Relaxed structures: amorphous SiO2/HfO2 with an oxide layer of 50% P and 50% Sr

Each slab has the added oxide between SiO2 below and HfO2 above. Learned potentials melted, quenched and relaxed it. DFT then relaxed only its middle, for up to 12 steps.

A slab (Hf24O110P4Si24Sr4), relaxed in r2SCAN:
166
Lattice="10.5 0 0 0 10.5 0 0 0 30" pbc="T T F"
O 3.696 0.195 5.369
O 1.957 2.213 5.406
O 0.95 10.071 5.455
O 6.264 9.827 5.569
O 7.103 7.134 5.742
Si 2.177 0.62 5.829
O 6.562 4.452 5.837
O 9.173 5.46 5.832
O 8.821 9.131 5.752
O 1.336 4.87 5.923
O 0.394 7.495 6.083
Si 5.102 0.3 6.225
O 3.919 3.954 6.181
Si 7.304 8.705 6.197
Si 10.387 9.056 6.239
O 5.554 1.892 6.345
Si 2.313 3.588 6.273
Si 7.601 5.665 6.279
Si 0.138 5.901 6.433
Si 5.445 3.518 6.639
O 2.238 0.575 7.437
O 4.855 10.169 7.709
O 2.057 3.175 7.82
O 6.982 8.707 7.81
O 10.259 9.547 7.782
O 7.612 5.646 7.901
O 0.058 5.784 8.048
O 5.776 3.847 8.229
Si 1.889 1.726 8.505
O 4.657 7.613 8.614
Si 5.565 8.991 8.575
O 0.335 1.472 8.901
O 2.221 6.442 8.853
Si 6.919 4.729 9.033
Si 10.296 10.442 9.111
Si 0.686 6.321 9.396
O 8.304 3.96 9.597
Si 3.472 7.119 9.607
O 2.972 1.748 9.741
O 8.85 10.385 9.867
O 0.395 7.719 10.147
O 5.698 9.48 10.06
O 0.963 10.101 10.231
O 6.221 5.233 10.38
O 2.94 8.41 10.431
O 10.465 5.392 10.476
O 3.806 5.94 10.643
Si 9.513 4.124 10.675
Si 1.411 8.729 10.895
O 0.163 2.995 10.982
Si 3.554 1.979 11.245
Si 4.899 4.971 11.297
O 4.426 3.408 11.361
Si 8.488 0.159 11.459
O 8.294 1.788 11.564
Si 5.507 9.906 11.586
O 4.502 0.695 11.681
O 7.013 10.2 12.033
O 8.788 4.264 12.173
O 2.283 2.031 12.259
Si 0.991 3.028 12.434
O 5.059 8.568 12.434
O 9.553 10.078 12.444
O 1.44 8.578 12.519
O 5.228 5.751 12.708
Si 8.754 2.734 12.757
O 1.373 4.439 12.996
Si 4.887 7.22 13.311
O 10.216 2.427 13.421
O 3.358 7.234 13.849
O 7.553 2.702 13.869
Si 2.137 8.282 13.939
O 8.371 7.231 14.275
Sr 10.316 5.471 14.379
O 2.745 9.708 14.531
Sr 9.566 9.556 14.636
O 5.808 7.318 14.676
O 1.022 7.795 15.008
P 7.269 7.417 15.273
P 7.615 2.843 15.414
O 8.355 4.144 15.733
O 1.004 0.519 15.752
O 7.353 8.867 15.832
O 8.409 1.635 15.926
O 6.176 2.847 15.895
P 2.378 10.364 15.91
O 3.479 0.868 16.214
O 1.119 3.133 16.284
O 1.97 5.506 16.444
O 7.242 6.41 16.421
O 3.623 3.773 16.744
O 10.038 6.241 16.792
P 2.108 4.07 16.961
O 2.285 9.27 16.977
Hf 10.235 1.581 17.123
Hf 4.747 2.125 17.233
Hf 1.279 7.363 17.193
O 9.368 10.261 17.278
Hf 8.68 5.164 17.609
Sr 5.112 6.252 17.636
Hf 7.49 9.86 17.681
O 5.949 0.597 17.772
O 9.333 3.253 18.017
O 2.89 7.079 18.435
O 1.882 3.919 18.483
O 6.59 8.243 18.473
O 6.131 3.006 18.726
O 0.128 7.891 18.691
O 7.157 5.496 18.95
O 0.312 1.454 18.968
O 3.758 1.867 18.998
O 9.803 5.231 19.52
O 7.489 10.416 19.73
Hf 5.884 1.175 19.906
Hf 10.158 3.198 19.903
O 4.509 5.099 19.903
Hf 3.08 3.579 20.187
Sr 2.284 0.117 20.292
Hf 6.486 4.221 20.253
Hf 3.127 6.708 20.391
Hf 10.216 6.992 20.365
Hf 6.555 8.666 20.379
O 4.921 10.119 20.408
O 1.893 5.206 20.619
O 8.278 3.088 20.755
O 1.45 2.606 20.91
O 4.915 7.625 20.906
O 8.437 7.846 20.859
O 1.509 7.938 20.922
O 5.003 2.793 20.984
O 3.157 1.246 22.542
O 6.662 1.247 22.543
O 10.16 1.246 22.544
O 3.164 6.497 22.543
O 6.666 6.496 22.539
O 10.162 6.495 22.541
O 3.165 3.774 22.743
O 6.667 3.775 22.74
O 10.165 3.774 22.741
O 3.164 9.025 22.737
O 6.663 9.024 22.734
O 10.165 9.024 22.737
Hf 1.414 2.662 23.028
Hf 4.917 2.664 23.027
Hf 8.415 2.662 23.029
Hf 1.414 7.913 23.024
Hf 4.913 7.913 23.022
Hf 8.414 7.912 23.022
Hf 3.163 0 24.127
Hf 3.166 5.248 24.129
Hf 10.165 5.248 24.129
Hf 6.667 5.252 24.127
Hf 6.663 10.497 24.126
Hf 10.162 10.499 24.127
O 1.411 1.294 24.501
O 4.911 1.295 24.499
O 8.412 1.295 24.503
O 1.415 6.543 24.497
O 4.917 6.545 24.496
O 8.414 6.547 24.5
O 1.413 9.353 24.549
O 8.411 9.354 24.546
O 1.414 4.102 24.556
O 4.918 4.104 24.553
O 8.415 4.105 24.553
O 4.914 9.353 24.55

A slab (Hf24O110P4Si24Sr4), relaxed in r2SCAN:
166
Lattice="10.5 0 0 0 10.5 0 0 0 30" pbc="T T F"
O 8.274 3.358 5.287
O 6.327 1.685 5.368
O 5.627 4.313 5.602
O 10.084 5.055 5.696
O 4.597 10.316 5.728
O 1.891 0.118 5.827
Si 6.782 3.162 5.859
O 0.167 2.249 6.001
Si 9.652 3.538 6.143
O 1.067 7.062 6.149
O 9.786 10.264 6.128
O 9.02 7.674 6.168
O 7.184 9.766 6.23
Si 5.993 0.391 6.296
O 3.303 5.57 6.443
O 3.271 8.268 6.368
Si 3.222 9.884 6.448
Si 0.534 0.724 6.531
Si 10.114 6.482 6.506
Si 8.67 9.215 6.659
Si 4.653 4.762 6.868
Si 2.508 6.942 6.86
O 6.888 3.154 7.487
O 4.352 3.371 7.704
O 9.363 3.619 7.726
O 5.704 0.952 7.82
O 5.41 5.811 7.834
O 3.261 10.345 8
O 9.987 6.098 8.098
O 0.81 0.624 8.16
Si 5.638 2.513 8.293
O 8.748 9.251 8.28
O 2.224 7.022 8.453
Si 9.175 4.836 8.765
O 6.569 7.898 8.778
Si 2.168 0.381 9.05
O 7.698 5.417 9.029
Si 6.348 6.304 9.034
Si 7.712 8.86 9.438
O 2.588 1.637 9.914
O 5.773 2.712 9.885
Si 2.076 7.774 9.885
O 1.751 9.409 9.86
O 9.924 4.588 10.175
O 7.014 10.13 10.175
O 5.614 6.022 10.422
O 1.063 6.714 10.647
O 8.535 8.061 10.601
O 3.454 7.694 10.717
O 1.862 4.036 10.947
Si 0.693 5.158 11.027
Si 2.386 2.507 11.325
Si 5.5 2.724 11.494
Si 6.436 10.231 11.698
O 3.936 2.698 11.825
O 5.113 9.323 11.859
O 6.205 1.316 12.05
Si 5.93 5.784 11.98
O 6.039 4.153 12.164
Si 8.186 7.932 12.178
Si 4.035 8.117 12.158
O 1.514 1.669 12.323
O 7.294 6.592 12.363
O 0.22 5.269 12.584
O 7.538 9.379 12.627
O 4.79 6.71 12.747
O 9.528 7.645 13.066
O 3.048 8.582 13.303
Sr 1.197 10.237 13.519
Si 10.043 6.207 13.67
O 8.814 5.361 14.311
O 0.693 6.543 14.813
O 6.434 5.702 15.19
O 9.847 1.11 15.296
Sr 4.555 7.454 15.296
P 7.827 5.348 15.566
O 1.778 1.023 15.7
O 10.269 8.654 15.79
P 0.791 7.576 16.007
O 2.154 8.266 16.035
P 0.433 1.722 16.14
O 0.394 3.238 16.257
O 8.1 3.994 16.272
O 4.319 9.757 16.476
O 8.512 6.314 16.568
O 6.697 8.78 16.651
Sr 8.752 10.059 16.868
Hf 2.498 10.196 17.176
O 0.598 6.687 17.276
Si 5.706 9.847 17.337
O 3.83 6.399 17.356
O 6.52 0.792 17.501
Hf 9.764 4.702 17.452
O 0.333 1.131 17.633
O 3.427 1.116 18.065
Sr 7.1 7.251 18.64
P 3.609 5.825 18.706
O 0.609 4.142 18.829
O 3.253 4.321 18.775
O 1.78 9.17 18.824
O 5.405 9.242 18.834
O 8.784 3.4 18.878
Hf 7.1 2.09 18.973
O 9.251 5.997 18.991
O 9.316 8.641 19.024
O 5.663 3.487 19.074
Hf 0.353 7.273 19.416
O 8.66 0.875 19.527
Hf 0.019 2.113 19.506
O 2.361 6.367 19.535
Hf 3.94 2.241 19.57
O 4.851 6.104 19.608
O 1.963 2.427 19.947
O 5.83 1.183 20.164
Hf 1.802 4.428 20.523
O 0.348 0.503 20.703
Hf 8.983 4.792 20.69
Hf 5.312 9.822 20.746
Hf 9.122 9.765 20.661
Hf 2.069 9.857 20.743
O 3.592 0.616 20.819
Hf 5.756 4.639 20.785
O 7.296 5.894 20.756
O 0.281 5.868 20.924
O 7.343 3.333 21.146
O 0.322 8.507 21.141
O 7.229 8.997 21.087
O 10.494 3.321 21.21
O 3.837 3.678 21.205
O 3.705 8.614 21.215
O 1.994 4.554 22.849
O 1.994 9.803 22.845
O 5.495 9.806 22.846
O 8.986 9.807 22.846
O 5.496 4.558 22.851
O 8.987 4.558 22.852
O 1.998 2.027 23.04
O 5.499 2.03 23.046
O 8.997 2.031 23.044
O 1.997 7.277 23.042
O 5.497 7.279 23.046
O 8.996 7.28 23.044
Hf 0.248 3.143 23.332
Hf 3.748 3.143 23.331
Hf 7.247 3.147 23.335
Hf 0.247 8.391 23.328
Hf 3.749 8.392 23.329
Hf 7.246 8.396 23.332
Hf 1.997 0.555 24.427
Hf 5.498 0.557 24.431
Hf 8.996 0.558 24.43
Hf 1.997 5.806 24.432
Hf 5.498 5.807 24.436
Hf 8.995 5.808 24.435
O 0.246 4.512 24.803
O 3.747 4.512 24.805
O 7.245 4.514 24.813
O 0.245 9.762 24.797
O 3.746 9.761 24.8
O 7.245 9.763 24.808
O 0.249 1.703 24.857
O 3.747 1.702 24.858
O 7.248 1.704 24.858
O 0.248 6.954 24.858
O 3.746 6.954 24.859
O 7.248 6.956 24.86

A slab (Hf24O110P4Si24Sr4), relaxed in r2SCAN:
166
Lattice="10.5 0 0 0 10.5 0 0 0 30" pbc="T T F"
O 10.432 10.447 5.216
O 2.629 0.649 5.317
O 0.204 5.222 5.314
O 7.85 9.579 5.339
O 2.8 4.302 5.433
O 0.784 2.546 5.494
O 5.471 4.987 5.545
O 8.093 5.905 5.505
O 6.049 7.687 5.698
O 9.876 7.841 5.667
O 5.212 10.276 5.713
Si 1.084 0.961 5.797
Si 1.238 4.073 5.895
Si 9.383 9.387 5.909
O 4.524 2.376 6.029
Si 6.55 6.152 6.012
Si 9.622 6.257 6.014
Si 4.257 4.004 6.129
Si 6.425 9.243 6.097
Si 4.026 0.804 6.185
O 1.032 0.646 7.385
O 1.184 4.244 7.507
O 9.28 9.691 7.514
O 6.723 6.075 7.606
O 9.85 6.064 7.633
O 3.598 0.367 7.718
O 4.113 4.438 7.686
O 6.734 9.429 7.699
Si 2.177 0.593 8.507
Si 0.467 5.274 8.527
Si 8.024 10.09 8.463
O 7.815 1.216 8.553
O 5.628 2.714 8.832
O 1.393 6.683 8.873
Si 4.686 4.011 9.117
Si 6.927 5.854 9.152
O 1.946 9.58 9.204
O 1.932 1.892 9.38
O 8.206 4.873 9.502
Si 6.779 1.91 9.669
O 5.592 5.157 9.747
Si 1.437 8.093 9.757
O 0.372 4.51 9.905
O 7.09 7.182 10.017
O 8.218 9.614 9.981
O 3.573 3.702 10.234
O 10.412 8.299 10.265
Si 2.614 2.499 10.695
O 6.001 0.963 10.784
O 7.608 2.793 10.807
Si 8.256 4.281 11.029
O 2.368 7.756 11.045
Si 9.265 9.035 11.125
O 3.397 1.248 11.311
Si 0.627 4.371 11.504
Si 7.209 6.968 11.638
O 1.522 3.04 11.728
Si 4.81 0.803 11.903
O 9.594 4.03 11.919
O 7.488 5.371 11.931
O 8.508 7.862 12.028
O 9.642 10.236 12.091
O 1.309 5.612 12.225
O 5.895 7.311 12.406
Si 1.974 7.137 12.508
O 4.784 9.867 12.497
Sr 7.934 1.134 13.025
O 5.095 1.935 13.161
O 0.796 7.936 13.222
O 3.309 7.152 13.424
Hf 5.003 8.339 13.79
Sr 0.848 10.248 13.869
O 9.895 1.764 14.206
O 2.898 1.21 14.275
P 4.125 2.087 14.42
O 6.765 9.423 14.37
O 3.705 3.584 14.508
Sr 9.721 6.641 14.6
O 1.131 3.377 14.662
O 3.44 9.201 14.924
O 9.208 4.094 14.993
P 10.186 2.945 15.105
O 2.076 5.656 15.224
O 7.413 6.732 15.183
O 7.479 1.003 15.436
Si 2.378 4.121 15.404
O 4.998 7.133 15.604
O 4.803 1.621 15.699
O 8.938 9.506 15.733
P 7.45 9.997 15.651
Hf 2.761 7.428 15.906
P 6.29 6.327 16.104
O 0.848 8.111 16.063
O 5.992 4.858 16.195
Hf 3.301 0.146 16.332
O 1.318 0.378 16.484
O 10.272 2.566 16.605
O 6.602 9.542 16.847
Sr 7.425 3.006 16.894
O 2.471 3.614 16.945
Hf 10.43 9.372 17.313
O 3.268 8.969 17.413
O 6.602 6.823 17.572
O 2.853 6.461 17.681
Hf 1.228 2.087 18.003
O 3.173 1.244 18.055
O 8.789 8.619 18.284
O 7.844 1.307 18.42
O 10.414 0.69 18.723
Hf 2.788 4.763 18.842
Hf 6.609 8.752 18.763
O 0.685 3.905 18.855
O 4.719 4.563 18.949
O 0.771 8.422 18.909
O 7.932 4.596 19.102
Hf 3.031 8.059 19.203
O 4.978 7.548 19.291
O 5.491 10.334 19.299
Hf 6.263 5.691 19.413
Si 8.946 1.06 19.502
Hf 4.022 0.979 19.851
O 2.797 2.824 19.979
Hf 9.662 4.315 20.134
O 2.361 6.33 20.09
O 7.543 7.275 20.102
Hf 9.604 8.137 20.102
O 2.776 9.983 20.117
O 8.58 10.143 20.341
O 9.264 2.349 20.448
O 9.755 6.288 20.681
O 6.093 5.216 21.516
O 6.034 8.539 21.599
O 0.858 4.511 21.672
O 0.816 8.309 21.709
O 3.402 8.275 21.816
O 1.024 1.148 21.859
O 6.214 1.31 21.873
O 3.48 4.813 21.875
O 3.419 1.157 21.962
Hf 2.579 3.021 22.103
Hf 2.373 6.476 22.122
Hf 7.406 9.97 22.109
O 8.674 4.514 22.165
Hf 2.291 9.972 22.186
Hf 7.615 6.34 22.293
O 8.65 8.366 22.336
O 8.725 0.882 22.761
Hf 4.889 8.248 23.23
Hf 7.527 2.819 23.251
Hf 10.253 4.7 23.349
Hf 5.009 4.949 23.384
Hf 10.311 8.041 23.387
Hf 4.941 1.062 23.483
Hf 10.486 1.362 23.482
O 1.25 3.025 23.629
O 4.165 3.026 23.554
O 1.059 6.452 23.691
O 3.746 6.566 23.72
O 6.238 6.778 23.667
O 6.184 9.785 23.679
O 9.119 6.392 23.81
O 0.658 9.937 23.835
O 3.635 9.909 23.792
O 9.337 2.972 24.191
O 6.697 4.305 24.171
O 6.467 1.752 24.491

A slab (Hf24O110P4Si24Sr4), relaxed in r2SCAN:
166
Lattice="10.5 0 0 0 10.5 0 0 0 30" pbc="T T F"
O 8.019 7.15 5.328
O 6.321 9.27 5.433
O 5.318 6.712 5.579
O 4.869 4.063 5.72
O 8.17 0.663 5.783
Si 6.573 7.713 5.906
O 5.598 1.404 5.955
O 0.346 6.641 5.975
O 3.066 2.214 6.133
Si 6.651 0.181 6.22
O 2.818 5.676 6.226
Si 4.449 5.534 6.32
O 0.367 1.914 6.371
Si 9.285 6.987 6.366
Si 4.62 2.615 6.453
Si 9.27 1.555 6.648
O 8.524 3.012 6.552
O 1.88 10.378 6.698
Si 1.857 1.486 6.93
Si 1.638 6.504 6.977
O 9.398 8.479 7.019
O 8.886 5.684 7.249
O 2.342 7.92 7.297
O 6.735 7.722 7.526
Si 8.494 4.187 7.665
O 6.513 10.289 7.818
O 4.791 5.529 7.915
Si 1.972 9.331 7.931
O 9.37 0.597 7.971
O 4.869 2.918 8.054
Si 9.541 9.507 8.275
O 7.057 4.287 8.365
O 1.124 5.967 8.443
O 2.27 1.735 8.518
Si 6.81 8.898 8.635
O 9.59 3.572 8.693
Si 5.484 4.293 8.71
O 0.569 9.319 8.768
O 3.149 9.835 8.924
O 8.319 9.05 9.268
Si 2.945 0.771 9.636
O 5.677 8.539 9.686
Si 0.964 6.01 10.045
O 4.379 1.095 10.292
O 5.324 4.623 10.277
Si 9.557 3.753 10.351
O 10.058 5.32 10.503
O 2.223 5.192 10.683
O 1.086 7.51 10.695
O 1.883 0.623 10.845
O 8.07 3.318 10.81
Si 5.199 8.324 11.194
O 3.597 8.113 11.331
O 0.026 2.942 11.401
Si 5.538 5.33 11.726
O 5.885 6.932 11.707
Si 4.981 0.752 11.775
Si 2.096 7.898 11.914
O 5.598 9.727 11.931
O 6.054 1.907 11.996
Si 7.279 2.978 12.22
Si 2.594 5.155 12.27
Si 2.125 0.338 12.414
O 6.628 4.489 12.561
O 4.169 5.162 12.553
O 1.731 9.269 12.726
O 3.671 0.7 12.77
O 2.037 3.778 12.845
Si 0.703 2.851 12.88
O 2.064 6.588 12.899
O 1.117 1.308 13.22
O 8.141 2.596 13.445
O 10.445 3.433 14.189
O 7.215 7.08 14.816
Sr 7.719 4.123 15.165
O 7.411 9.471 15.643
Sr 4.89 7.792 15.666
P 0.319 3.43 15.753
O 1.837 3.685 15.789
P 7.897 7.916 15.867
O 9.396 7.909 15.927
O 3.355 9.538 15.868
O 7.351 1.444 16.07
O 4.944 1 16.248
Sr 0.764 9.724 16.249
O 10.372 2.088 16.314
O 9.962 4.57 16.275
O 5.381 3.817 16.401
O 3.356 6.27 16.377
P 7.697 0.137 16.723
P 3.693 0.279 16.675
O 2.448 1.15 16.722
Hf 3.457 4.407 16.832
O 7.214 7.6 17.224
O 9.138 10.494 17.195
Hf 5.98 2.34 17.603
Sr 9.823 6.447 17.958
O 6.872 10.419 18.013
O 1.203 7.992 18.143
O 8.007 2.646 18.203
O 1.804 5.083 18.187
O 3.923 10.473 18.221
O 3.973 2.787 18.263
O 4.544 7.902 18.343
O 7.674 5.318 18.397
O 0.96 2.732 18.537
O 4.49 5.352 18.506
O 0.877 0.165 18.584
Hf 9.789 1.677 18.555
Hf 2.791 6.836 18.669
Hf 6.159 6.59 18.839
Hf 2.49 1.501 18.945
O 6.061 3.005 19.636
O 9.425 8.366 19.642
Hf 7.917 4.02 19.892
Hf 0.784 9.154 19.869
Hf 0.952 4.206 19.98
Hf 4.463 9.354 19.951
Hf 7.816 9.604 19.967
O 9.65 2.98 20.128
Hf 4.349 4.023 20.059
O 6.372 8.154 20.053
O 2.685 8.235 20.173
O 9.434 0.37 20.269
O 9.811 5.456 20.308
O 2.642 2.948 20.408
O 2.685 5.567 20.441
O 2.796 0.226 20.458
O 6.055 0.163 20.451
O 6.126 5.42 20.485
O 0.902 4.324 22.07
O 4.397 4.326 22.072
O 7.906 4.328 22.072
O 0.897 9.575 22.065
O 4.407 9.577 22.066
O 7.901 9.578 22.065
O 0.905 1.604 22.253
O 4.4 1.605 22.258
O 7.903 1.604 22.258
O 0.903 6.85 22.263
O 4.402 6.852 22.26
O 7.9 6.853 22.261
Hf 2.652 0.486 22.544
Hf 6.151 0.487 22.546
Hf 9.653 0.485 22.545
Hf 2.651 5.733 22.555
Hf 6.15 5.736 22.552
Hf 9.651 5.734 22.555
Hf 0.902 8.319 23.649
Hf 4.403 8.321 23.649
Hf 7.901 8.324 23.65
Hf 0.904 3.068 23.651
Hf 4.401 3.069 23.653
Hf 7.905 3.069 23.651
O 2.647 4.36 24.029
O 6.152 4.363 24.023
O 9.656 4.362 24.029
O 2.649 9.61 24.012
O 6.154 9.616 24.021
O 9.651 9.614 24.02
O 2.651 1.916 24.078
O 6.151 1.922 24.074
O 9.655 1.919 24.072
O 2.654 7.17 24.081
O 6.15 7.173 24.078
O 9.65 7.172 24.078

A slab (Hf24O110P4Si24Sr4), relaxed in r2SCAN:
166
Lattice="10.5 0 0 0 10.5 0 0 0 30" pbc="T T F"
O 5.676 0.878 5.27
O 5.989 3.707 5.402
O 4.788 8.552 5.486
O 7.83 5.786 5.678
O 5.156 6.067 6.032
O -0.001 6.681 6.125
Si 5.198 10.013 6.089
Si 5.959 2.256 6.152
Si 6.423 5.077 6.178
O 2.629 6.923 6.164
Si 4.192 7.309 6.392
O 2.158 2.069 6.546
O 1.403 4.589 6.542
Si 8.938 6.659 6.532
O 8.448 8.192 6.525
O 8.978 0.225 6.76
O 7.445 2.252 6.775
O 3.774 10.405 6.758
Si 1.363 6.176 6.865
O 10.113 2.678 7.068
O 6.44 9.789 7.11
Si 1.163 3.161 7.228
Si 3.377 1.341 7.342
O 4.737 2.256 7.252
Si 8.029 9.513 7.318
Si 8.837 1.728 7.373
O 6.666 4.734 7.772
O 8.926 6.031 8.043
O 4.245 7.67 7.989
O 1.363 6.406 8.492
O 6.693 7.176 8.613
Si 7.486 5.762 8.726
O 2.813 1.052 8.839
O 1.645 3.34 8.784
O 8.263 9.516 8.928
O 8.643 1.626 8.98
Si 5.213 7.354 9.23
O 0.014 8.443 9.436
Si 2.397 2.291 9.84
Si 1.143 7.346 9.775
O 4.898 5.966 10.059
Si 9.178 8.996 10.124
O 2.481 8.075 10.217
O 7.751 5.374 10.258
O 5.017 8.541 10.321
Si 8.71 1.243 10.519
O 3.747 2.78 10.622
O 9.539 10.383 10.91
O 0.523 6.485 10.982
O 8.393 7.891 11.03
O 7.235 0.999 11.112
O 1.344 1.953 11.055
O 9.339 2.532 11.279
Si 3.647 8.516 11.272
Si 7.879 6.418 11.509
Si 4.913 6.018 11.696
Si 0.257 2.728 11.996
O 3.304 9.788 12.099
Si 4.275 2.975 12.171
O 0.66 4.279 12.179
O 6.42 6.401 12.218
O 3.883 7.147 12.199
O 4.43 4.617 12.346
Si 0.097 5.819 12.371
O 8.971 5.818 12.528
Si 6.833 1.227 12.65
O 5.747 2.408 12.581
O 6.109 10.36 13.207
O 3.214 2.498 13.251
O 0.162 2.194 13.541
O 8.117 1.45 13.622
O 0.719 6.439 13.685
Sr 2.253 0.37 13.78
Sr 2.363 4.603 14.107
O 7.864 8.71 14.075
P 6.571 9.386 14.341
Si 9.56 1.248 14.398
O 10.315 10.353 14.358
O 5.42 8.398 14.505
Sr 9.985 8.116 14.947
O 3.377 6.351 15.232
O 6.624 10.265 15.631
Hf 5.098 6.833 15.714
O 5.563 4.822 15.922
O 9.335 1.755 15.951
O 6.439 2.541 16.236
O 3.804 10.265 16.205
O 1.626 4.023 16.307
O 1.684 8.886 16.494
P 6.421 3.942 16.777
O 7.94 4.43 16.756
O 9.705 6.302 16.773
O 7.212 6.836 16.826
O 1.702 0.863 16.936
Hf 5.544 0.743 16.982
P 2.503 10.035 17.02
Sr 1.923 6.455 17.169
P 8.343 5.956 17.286
O 4.415 7.459 17.385
O 4.09 2.143 17.472
Hf 1.768 2.776 17.665
Hf 8.939 1.686 17.883
O 6.001 4.091 18.319
O 9.806 0.035 18.355
O 6.971 1.447 18.376
O 10.309 3.115 18.541
O 2.976 9.775 18.502
O 5.795 9.878 18.526
O 2.872 4.325 18.71
O 8.366 5.67 18.822
Hf 4.801 8.155 19.16
Hf 4.317 2.929 19.264
O 0.741 6.038 19.515
O 2.514 1.91 19.606
O 3.211 7.176 19.811
O 6.218 7.04 19.89
Hf 10.018 4.587 19.992
Hf 6.644 0.353 20.185
O 8.538 1.368 20.242
Hf 6.566 5.218 20.216
Hf 2.53 5.472 20.341
Hf 9.745 10.31 20.327
Hf 2.982 0.167 20.384
O 4.945 1.461 20.43
O 4.706 4.414 20.7
O 8.179 4.215 20.842
O 4.642 9.45 20.811
O 8.077 9.353 20.754
O 1.202 9.771 20.785
O 1.159 3.969 20.91
O 2.925 0.144 22.46
O 6.425 0.147 22.461
O 9.918 0.149 22.462
O 2.926 5.394 22.46
O 6.424 5.397 22.459
O 9.918 5.398 22.46
O 2.93 2.868 22.652
O 6.43 2.87 22.657
O 9.929 2.872 22.657
O 2.931 8.118 22.653
O 6.431 8.121 22.658
O 9.929 8.123 22.657
Hf 1.18 3.984 22.944
Hf 4.68 3.986 22.944
Hf 8.178 3.988 22.947
Hf 1.18 9.235 22.945
Hf 4.681 9.235 22.945
Hf 8.179 9.238 22.949
Hf 2.93 1.399 24.044
Hf 6.43 1.4 24.047
Hf 9.929 1.402 24.047
Hf 2.93 6.648 24.043
Hf 6.43 6.648 24.046
Hf 9.929 6.651 24.045
O 1.177 0.105 24.414
O 4.68 0.105 24.417
O 8.175 0.109 24.421
O 1.177 5.355 24.412
O 4.679 5.354 24.416
O 8.175 5.358 24.419
O 1.182 2.546 24.471
O 4.678 2.547 24.471
O 8.181 2.55 24.473
O 1.182 7.796 24.47
O 4.679 7.796 24.471
O 8.181 7.799 24.473
